Relaxed surfaces of CoB (Cmcm)

Miller indices refer to the conventional cell with roughly a = 2.9 Å, b = 7.2 Å, c = 3.0 Å. A slab's termination, or an adsorbate's site, needn't be the most stable one. Unless it was free, the lattice is the bulk crystal's, which may come from another functional.

A (111) slab with H added as an adsorbate (B40Co40H), relaxed in RPBE with the first 40 atoms held:
81
Lattice="-4.453 6.3916 0 -5.4412 -6.3916 0 0 0 22.785" pbc="T T F"
B -6.39 -2.225 5.857
B -8.616 0.971 5.857
B -3.669 0.971 5.857
B -5.896 4.166 5.857
Co -4.718 -0.911 6.031
Co -6.945 2.285 6.031
Co -1.997 2.285 6.031
Co -4.224 5.48 6.031
B -5.901 -5.421 6.333
B -8.128 -2.225 6.333
B -3.18 -2.225 6.333
B -5.407 0.971 6.333
Co -4.916 -3.544 6.377
Co -7.143 -0.348 6.377
Co -2.196 -0.348 6.377
Co -4.422 2.848 6.377
B -3.328 -3.537 7.753
B -5.554 -0.341 7.753
B -0.607 -0.341 7.753
B -2.834 2.855 7.753
Co -6.563 -2.266 7.932
Co -8.79 0.93 7.932
Co -3.843 0.93 7.932
Co -6.069 4.126 7.932
Co -4.009 -1.663 8.363
Co -6.236 1.533 8.363
Co -1.289 1.533 8.363
Co -3.515 4.729 8.363
B -5.033 -3.561 8.476
B -7.26 -0.365 8.476
B -2.313 -0.365 8.476
B -4.539 2.831 8.476
B -5.208 -4.865 9.797
B -7.435 -1.67 9.797
B -2.488 -1.67 9.797
B -4.714 1.526 9.797
Co -3.499 -3.577 9.902
Co -5.725 -0.381 9.902
Co -0.778 -0.381 9.902
Co -3.005 2.815 9.902
Co -5.909 -2.977 10.383
Co -8.134 0.218 10.379
Co -3.187 0.218 10.381
Co -5.415 3.413 10.378
B -4.2 -1.688 10.488
B -6.425 1.509 10.489
B -1.476 1.507 10.486
B -3.703 4.705 10.486
B -4.374 -2.992 11.81
B -6.604 0.208 11.807
B -1.65 0.202 11.804
B -3.877 3.4 11.799
Co -5.39 -4.894 11.927
Co -7.621 -1.689 11.926
Co -2.68 -1.697 11.924
Co -4.898 1.502 11.92
Co -2.344 2.101 12.344
Co -4.568 5.301 12.348
Co -5.075 -1.083 12.363
Co -7.293 2.097 12.365
B -6.078 -3.019 12.528
B -8.301 0.188 12.542
B -3.355 0.18 12.529
B -5.584 3.381 12.526
B -6.23 -4.331 13.947
Co -4.489 -3.006 13.903
B -8.465 -1.155 13.917
Co -6.706 0.167 13.933
Co -1.758 0.185 13.901
B -5.71 2.08 13.917
Co -3.993 3.375 13.897
B -3.497 -1.128 13.956
Co -6.913 -2.456 14.249
Co -9.15 0.728 14.301
Co -4.182 0.754 14.255
Co -6.41 3.959 14.265
B -5.233 -1.134 14.435
B -7.435 2.106 14.45
B -2.521 2.064 14.426
B -4.751 5.248 14.437
H -7.716 1.013 15.234
